Relaxed structures: Fm-3m Cu(100) on R-3m MoB2(10-11)

10 cells of Cu(100) on 3 of MoB2(10-11), with [010] along [1-10-1]; the film is strained by +0.8% and −1.2% in the plane and +0.4% along its normal. The learned potential PET-MAD placed the film on the substrate, for up to three pairs of terminations. DFT then relaxed up to 6 Å on each side of the interface, with the rest of the substrate held and the rest of the film rigid, and the same atoms of each slab alone.

The interface (B60Cu70Mo30), relaxed in r2SCAN+rVV10:
160
Lattice="1.5047 7.0224 0 -9.0284 0 0 0 0 38.4" pbc="T T F"
B -6.018 5.699 7.223
B -3.008 5.699 7.223
B 0.001 5.699 7.223
Mo -6.02 0.186 7.944
Mo -3.01 0.186 7.944
Mo -0.001 0.186 7.944
B -6.02 2.522 7.873
B -3.01 2.522 7.873
B -0.001 2.522 7.873
Mo -7.522 4.218 8.194
Mo -4.512 4.218 8.194
Mo -1.503 4.218 8.194
B -7.525 1.92 8.359
B -4.516 1.92 8.359
B -1.506 1.92 8.359
B -6.019 5.837 8.923
B -3.009 5.837 8.923
B 0 5.837 8.923
B -7.524 5.902 9.768
B -4.514 5.902 9.768
B -1.505 5.902 9.768
B -7.525 2.794 10.113
B -4.515 2.794 10.113
B -1.506 2.794 10.113
Mo -7.524 0.594 10.426
Mo -4.514 0.594 10.426
Mo -1.505 0.594 10.426
Mo -6.018 4.478 10.796
Mo -3.008 4.478 10.796
Mo 0.001 4.478 10.796
B -6.02 2.275 11.057
B -3.011 2.275 11.057
B -0.001 2.275 11.057
B -7.524 6.181 11.475
B -4.514 6.181 11.475
B -1.505 6.181 11.475
B -6.019 6.245 12.332
B -3.01 6.245 12.332
B 0 6.245 12.332
B -6.019 3.122 12.722
B -3.01 3.122 12.722
B 0 3.122 12.722
Mo -6.019 0.926 12.996
Mo -3.01 0.926 12.996
Mo 0 0.926 12.996
Mo -7.524 4.807 13.387
Mo -4.514 4.807 13.387
Mo -1.505 4.807 13.387
B -7.524 2.611 13.661
B -4.514 2.611 13.661
B -1.505 2.611 13.661
B -6.019 6.51 14.05
B -3.01 6.51 14.05
B 0 6.51 14.05
B -7.527 6.583 14.91
B -4.507 6.585 14.917
B -1.506 6.583 14.929
B -7.519 3.447 15.299
B -4.504 3.444 15.31
B -1.512 3.443 15.308
Mo -7.511 1.242 15.597
Mo -4.493 1.242 15.632
Mo -1.504 1.237 15.616
Mo -6.019 5.132 15.952
Mo -3.021 5.137 15.99
Mo -0.02 5.135 15.971
B -6.011 2.93 16.229
B 0.001 2.92 16.22
B -3.006 2.925 16.267
B -7.533 6.839 16.621
B -4.499 6.861 16.639
B -1.503 6.842 16.674
B -6.018 6.929 17.479
B -0.002 6.909 17.568
B -3.007 6.95 17.579
B -5.993 3.79 17.881
B -3.018 3.789 17.913
B -0.008 3.785 17.859
Mo 0.006 1.564 18.132
Mo -6.028 1.583 18.188
Mo -2.97 1.561 18.25
Mo -7.5 5.443 18.376
Mo -4.539 5.51 18.432
Mo -1.528 5.465 18.472
B -7.522 3.267 18.62
B -1.469 3.239 18.683
B -4.505 3.277 18.756
B -7.57 0.137 19.171
B -4.564 0.104 19.348
B 0.103 6.903 19.35
Cu -5.787 4.143 20.44
Cu -4.399 2.046 20.505
Cu -7.713 2.497 20.521
Cu -0.969 1.47 20.616
Cu -2.266 3.468 20.575
Cu -0.029 4.756 20.57
Cu -6.3 0.481 20.674
Cu -7.103 6.403 20.738
Cu -1.45 7.006 20.684
Cu -3.442 5.518 20.763
Cu -2.627 1.731 22.422
Cu -6.038 2.37 22.385
Cu -0.446 3.076 22.399
Cu -4 3.769 22.381
Cu -7.403 4.454 22.362
Cu -1.771 5.144 22.428
Cu -5.314 5.851 22.414
Cu -4.659 0.282 22.488
Cu -8.145 0.996 22.464
Cu 0.241 6.615 22.461
Cu -6.42 0.612 24.194
Cu -0.863 1.341 24.194
Cu -4.326 2.041 24.211
Cu -7.764 2.729 24.196
Cu -2.216 3.434 24.181
Cu -5.687 4.13 24.187
Cu -0.086 4.826 24.199
Cu -3.562 5.518 24.174
Cu -7.03 6.228 24.177
Cu -1.454 6.94 24.208
Cu -4.692 0.269 25.96
Cu -8.153 0.972 25.96
Cu -2.586 1.674 25.96
Cu -6.047 2.376 25.96
Cu -0.479 3.078 25.96
Cu -3.94 3.781 25.96
Cu -7.401 4.483 25.96
Cu -1.833 5.185 25.96
Cu -5.294 5.887 25.96
Cu 0.273 6.59 25.96
Cu -6.423 0.622 27.72
Cu -0.856 1.324 27.72
Cu -4.316 2.026 27.72
Cu -7.777 2.729 27.72
Cu -2.21 3.431 27.72
Cu -5.671 4.133 27.72
Cu -0.103 4.835 27.72
Cu -3.564 5.538 27.72
Cu -7.025 6.24 27.72
Cu -1.458 6.942 27.72
Cu -4.695 0.269 29.504
Cu -8.156 0.971 29.504
Cu -2.588 1.673 29.504
Cu -6.049 2.375 29.504
Cu -0.482 3.078 29.504
Cu -3.942 3.78 29.504
Cu -7.403 4.482 29.504
Cu -1.836 5.184 29.504
Cu -5.297 5.887 29.504
Cu 0.271 6.589 29.504
Cu -6.426 0.619 31.228
Cu -0.859 1.322 31.228
Cu -4.319 2.024 31.228
Cu -7.78 2.726 31.228
Cu -2.213 3.428 31.228
Cu -5.674 4.131 31.228
Cu -0.106 4.833 31.228
Cu -3.567 5.535 31.228
Cu -7.028 6.237 31.228
Cu -1.46 6.94 31.228

The strained slab of Fm-3m Cu(100) alone (Cu70), relaxed in r2SCAN+rVV10:
70
Lattice="1.5047 7.0224 0 -9.0284 0 0 0 0 24" pbc="T T F"
Cu -6.414 0.615 6.68
Cu -0.845 1.319 6.68
Cu -4.307 2.019 6.681
Cu -7.766 2.724 6.68
Cu -2.201 3.424 6.681
Cu -5.658 4.128 6.68
Cu -0.096 4.828 6.68
Cu -3.552 5.533 6.681
Cu -7.016 6.233 6.68
Cu -1.446 6.937 6.681
Cu -4.682 0.265 8.421
Cu -8.143 0.967 8.419
Cu -2.576 1.67 8.421
Cu -6.037 2.372 8.42
Cu -0.469 3.074 8.42
Cu -3.93 3.776 8.421
Cu -7.391 4.479 8.419
Cu -1.824 5.181 8.421
Cu -5.284 5.883 8.42
Cu 0.283 6.585 8.42
Cu -6.413 0.617 10.215
Cu -0.845 1.319 10.215
Cu -4.306 2.021 10.215
Cu -7.767 2.723 10.215
Cu -2.199 3.426 10.215
Cu -5.661 4.127 10.215
Cu -0.092 4.829 10.215
Cu -3.554 5.532 10.216
Cu -7.014 6.234 10.215
Cu -1.447 6.936 10.216
Cu -4.681 0.265 12.002
Cu -8.142 0.967 12.002
Cu -2.575 1.669 12.002
Cu -6.036 2.372 12.002
Cu -0.468 3.074 12.002
Cu -3.929 3.776 12.002
Cu -7.39 4.478 12.002
Cu -1.822 5.181 12.002
Cu -5.283 5.883 12.002
Cu 0.284 6.585 12.002
Cu -6.412 0.617 13.762
Cu -0.845 1.32 13.762
Cu -4.305 2.022 13.762
Cu -7.766 2.724 13.762
Cu -2.199 3.426 13.762
Cu -5.66 4.129 13.762
Cu -0.092 4.831 13.762
Cu -3.553 5.533 13.762
Cu -7.014 6.235 13.762
Cu -1.446 6.938 13.762
Cu -4.684 0.264 15.546
Cu -8.145 0.967 15.546
Cu -2.577 1.669 15.546
Cu -6.038 2.371 15.546
Cu -0.47 3.073 15.546
Cu -3.931 3.775 15.546
Cu -7.392 4.478 15.546
Cu -1.825 5.18 15.546
Cu -5.286 5.882 15.546
Cu 0.282 6.584 15.546
Cu -6.415 0.615 17.27
Cu -0.848 1.317 17.27
Cu -4.308 2.019 17.27
Cu -7.769 2.722 17.27
Cu -2.202 3.424 17.27
Cu -5.663 4.126 17.27
Cu -0.095 4.828 17.27
Cu -3.556 5.531 17.27
Cu -7.017 6.233 17.27
Cu -1.449 6.935 17.27

The interface (B60Cu70Mo30), relaxed in r2SCAN+rVV10:
160
Lattice="1.5047 7.0224 0 -9.0284 0 0 0 0 38.4" pbc="T T F"
B -7.52 5.652 6.913
B -4.511 5.652 6.913
B -1.501 5.652 6.913
B -6.016 5.697 7.45
B -3.006 5.697 7.45
B 0.003 5.697 7.45
Mo -6.018 0.267 8.399
Mo -3.009 0.267 8.399
Mo 0.001 0.267 8.399
B -6.021 2.556 8.351
B -3.011 2.556 8.351
B -0.002 2.556 8.351
Mo -7.521 4.213 8.67
Mo -4.512 4.213 8.67
Mo -1.502 4.213 8.67
B -7.526 1.944 8.86
B -4.516 1.944 8.86
B -1.507 1.944 8.86
B -6.019 5.864 9.316
B -3.01 5.864 9.316
B 0 5.864 9.316
B -7.523 5.92 10.191
B -4.514 5.92 10.191
B -1.504 5.92 10.191
B -7.525 2.792 10.599
B -4.515 2.792 10.599
B -1.506 2.792 10.599
Mo -7.524 0.597 10.888
Mo -4.515 0.597 10.888
Mo -1.505 0.597 10.888
Mo -6.017 4.485 11.232
Mo -3.008 4.485 11.232
Mo 0.001 4.485 11.232
B -6.02 2.276 11.52
B -3.011 2.276 11.52
B -0.001 2.276 11.52
B -7.524 6.18 11.918
B -4.515 6.18 11.918
B -1.505 6.18 11.918
B -6.019 6.245 12.781
B -3.01 6.245 12.781
B 0 6.245 12.781
B -6.019 3.122 13.17
B -3.01 3.122 13.17
B 0 3.122 13.17
Mo -6.019 0.926 13.444
Mo -3.01 0.926 13.444
Mo 0 0.926 13.444
Mo -7.524 4.807 13.836
Mo -4.514 4.807 13.836
Mo -1.505 4.807 13.836
B -7.524 2.611 14.11
B -4.514 2.611 14.11
B -1.505 2.611 14.11
B -6.018 6.515 14.509
B -3.01 6.516 14.507
B 0.003 6.512 14.508
B -7.521 6.589 15.387
B -4.514 6.589 15.386
B -1.502 6.591 15.381
B -4.518 3.447 15.742
B -1.499 3.446 15.747
B -7.527 3.444 15.75
Mo -7.513 1.246 16.049
Mo -4.509 1.244 16.034
Mo -1.484 1.247 16.038
Mo -0.011 5.149 16.411
Mo -6.034 5.151 16.411
Mo -3.018 5.151 16.393
B -6.021 2.931 16.677
B -3.009 2.936 16.656
B 0.004 2.931 16.69
B -7.52 6.842 17.146
B -4.514 6.825 17.147
B -1.501 6.851 17.128
B -6.019 6.944 18.074
B -3.002 6.935 18.067
B 0.007 6.96 18.06
B -6.039 3.805 18.338
B -2.994 3.818 18.325
B 0.006 3.805 18.369
Mo -5.976 1.587 18.542
Mo -2.982 1.619 18.505
Mo 0.004 1.598 18.579
Mo -7.552 5.45 18.896
Mo -4.526 5.413 18.888
Mo -1.513 5.458 18.868
B -4.498 3.239 18.992
B -7.486 3.207 19.147
B -1.513 3.248 19.117
Cu -3.811 0.764 20.845
Cu -7.271 1.696 20.846
Cu 0.338 3.76 20.8
Cu -1.628 2.131 20.885
Cu -5.011 2.93 20.938
Cu -2.917 4.378 20.867
Cu -0.169 0.129 20.953
Cu -6.344 5.046 21.067
Cu -0.758 5.9 21.139
Cu -4.381 6.6 21.057
Cu -5.47 1.273 22.732
Cu 0.109 1.954 22.695
Cu -3.311 2.603 22.706
Cu -6.821 3.316 22.729
Cu -1.252 4.019 22.715
Cu -4.635 4.709 22.723
Cu -2.587 6.149 22.735
Cu -1.976 0.565 22.778
Cu 0.918 5.414 22.76
Cu -6.051 6.876 22.774
Cu -0.25 0.177 24.509
Cu -3.723 0.878 24.506
Cu -7.183 1.588 24.515
Cu -1.6 2.291 24.517
Cu -5.057 2.991 24.496
Cu 0.498 3.69 24.503
Cu -2.946 4.388 24.51
Cu -6.396 5.084 24.507
Cu -0.849 5.792 24.497
Cu -4.305 6.5 24.496
Cu -1.976 0.53 26.277
Cu -5.437 1.232 26.277
Cu 0.131 1.935 26.277
Cu -3.33 2.637 26.277
Cu -6.791 3.339 26.277
Cu -1.224 4.041 26.277
Cu -4.685 4.744 26.277
Cu 0.883 5.446 26.277
Cu -2.578 6.148 26.277
Cu -6.039 6.85 26.277
Cu -0.246 0.18 28.038
Cu -3.707 0.883 28.038
Cu -7.168 1.585 28.038
Cu -1.6 2.287 28.038
Cu -5.061 2.99 28.038
Cu 0.506 3.692 28.038
Cu -2.954 4.394 28.038
Cu -6.415 5.096 28.038
Cu -0.848 5.798 28.038
Cu -4.309 6.501 28.038
Cu -1.978 0.529 29.821
Cu -5.439 1.232 29.821
Cu 0.128 1.934 29.821
Cu -3.333 2.636 29.821
Cu -6.794 3.338 29.821
Cu -1.226 4.041 29.821
Cu -4.687 4.743 29.821
Cu 0.881 5.445 29.821
Cu -2.58 6.147 29.821
Cu -6.041 6.85 29.821
Cu -0.249 0.178 31.545
Cu -3.71 0.88 31.545
Cu -7.171 1.582 31.545
Cu -1.603 2.285 31.545
Cu -5.064 2.987 31.545
Cu 0.503 3.689 31.545
Cu -2.957 4.391 31.545
Cu -6.418 5.094 31.545
Cu -0.851 5.796 31.545
Cu -4.312 6.498 31.545

The interface (B60Cu70Mo30), relaxed in r2SCAN+rVV10:
160
Lattice="1.5047 7.0224 0 -9.0284 0 0 0 0 38.4" pbc="T T F"
B -7.525 2.215 7.418
B -4.515 2.215 7.418
B -1.506 2.215 7.418
Mo -6.019 7.009 7.532
Mo -3.01 7.009 7.532
Mo -0.001 7.009 7.532
Mo -6.018 3.808 7.838
Mo -3.009 3.808 7.838
Mo 0.001 3.808 7.838
B -6.021 1.607 7.863
B -3.011 1.607 7.863
B -0.002 1.607 7.863
B -7.522 5.48 8.21
B -4.513 5.48 8.21
B -1.503 5.48 8.21
B -6.018 5.583 9.218
B -3.009 5.583 9.218
B 0 5.583 9.218
B -6.02 2.493 9.701
B -3.011 2.493 9.701
B -0.001 2.493 9.701
Mo -6.019 0.265 9.938
Mo -3.01 0.265 9.938
Mo 0 0.265 9.938
Mo -7.523 4.149 10.316
Mo -4.514 4.149 10.316
Mo -1.504 4.149 10.316
B -7.524 1.947 10.601
B -4.515 1.947 10.601
B -1.506 1.947 10.601
B -6.019 5.853 10.959
B -3.01 5.853 10.959
B 0 5.853 10.959
B -7.524 5.918 11.837
B -4.515 5.918 11.837
B -1.505 5.918 11.837
B -7.524 2.8 12.24
B -4.514 2.8 12.24
B -1.505 2.8 12.24
Mo -7.524 0.604 12.514
Mo -4.514 0.604 12.514
Mo -1.505 0.604 12.514
Mo -6.019 4.484 12.905
Mo -3.01 4.484 12.905
Mo 0 4.484 12.905
B -6.019 2.288 13.179
B -3.01 2.288 13.179
B 0 2.288 13.179
B -7.524 6.188 13.568
B -4.514 6.188 13.568
B -1.505 6.188 13.568
B -6.018 6.252 14.437
B -3.009 6.255 14.437
B 0.001 6.253 14.435
B -6.019 3.129 14.83
B -3.005 3.128 14.826
B 0.001 3.126 14.826
Mo -6.016 0.927 15.126
Mo -3.005 0.925 15.122
Mo 0.011 0.925 15.123
Mo -7.531 4.811 15.491
Mo -4.52 4.814 15.502
Mo -1.516 4.808 15.503
B -7.53 2.609 15.746
B -4.518 2.618 15.748
B -1.502 2.616 15.748
B -6.016 6.502 16.159
B -3.003 6.511 16.154
B 0.007 6.515 16.153
B -7.514 6.577 17.036
B -4.504 6.588 17.028
B -1.496 6.592 17.034
B -7.529 3.453 17.426
B -4.505 3.454 17.428
B -1.51 3.455 17.426
Mo -7.514 1.228 17.673
Mo -4.496 1.237 17.657
Mo -1.489 1.233 17.65
Mo -6.004 5.132 17.996
Mo -2.989 5.155 18.001
Mo 0.004 5.154 17.979
B -6.053 2.898 18.232
B -0.036 2.914 18.223
B -2.99 2.929 18.292
B -1.484 6.73 18.819
B -7.497 6.847 18.805
B -4.477 6.809 18.772
B -4.475 0.007 19.601
B -5.958 6.736 19.599
B 0.006 6.921 19.62
Cu -4.628 3.218 19.759
Cu -7.718 3.288 19.78
Cu -3.02 1.399 20.013
Cu -6.231 1.377 20.124
Cu -0.636 1.93 20.143
Cu -2.37 3.755 20.358
Cu -3.999 5.634 20.496
Cu -0.325 5.055 20.583
Cu -6.14 4.71 20.722
Cu -7.446 6.656 20.913
Cu -4.716 0.672 21.927
Cu -1.817 0.098 22.114
Cu -8.338 1.538 22.229
Cu -6.266 2.76 22.17
Cu -2.173 5.495 22.222
Cu -5.458 6.502 22.244
Cu -2.87 2.233 22.282
Cu -0.764 3.428 22.258
Cu -4.256 4.165 22.31
Cu -7.776 4.809 22.423
Cu -7.326 6.719 23.928
Cu -3.293 0.375 24.014
Cu -6.662 1.079 24.026
Cu -1.152 1.737 24.023
Cu -4.62 2.444 24.027
Cu -5.958 4.589 24.016
Cu -0.449 5.307 24.021
Cu -3.838 5.999 24.003
Cu -8.063 3.135 24.085
Cu -2.5 3.867 24.074
Cu -1.529 0.01 25.803
Cu -4.99 0.712 25.803
Cu -8.451 1.414 25.803
Cu -2.884 2.117 25.803
Cu -6.344 2.819 25.803
Cu -0.777 3.521 25.803
Cu -4.238 4.223 25.803
Cu -7.699 4.926 25.803
Cu -2.131 5.628 25.803
Cu -5.592 6.33 25.803
Cu -3.26 0.362 27.563
Cu -6.721 1.065 27.563
Cu -1.153 1.767 27.563
Cu -4.614 2.469 27.563
Cu -8.075 3.171 27.563
Cu -2.508 3.874 27.563
Cu -5.968 4.576 27.563
Cu -0.401 5.278 27.563
Cu -3.862 5.981 27.563
Cu -7.323 6.683 27.563
Cu -1.532 0.009 29.346
Cu -4.993 0.711 29.346
Cu -8.453 1.414 29.346
Cu -2.886 2.116 29.346
Cu -6.347 2.818 29.346
Cu -0.779 3.52 29.346
Cu -4.24 4.223 29.346
Cu -7.701 4.925 29.346
Cu -2.134 5.627 29.346
Cu -5.594 6.329 29.346
Cu -3.263 0.36 31.071
Cu -6.724 1.062 31.071
Cu -1.156 1.764 31.071
Cu -4.617 2.467 31.071
Cu -8.078 3.169 31.071
Cu -2.511 3.871 31.071
Cu -5.971 4.573 31.071
Cu -0.404 5.276 31.071
Cu -3.865 5.978 31.071
Cu -7.326 6.68 31.071
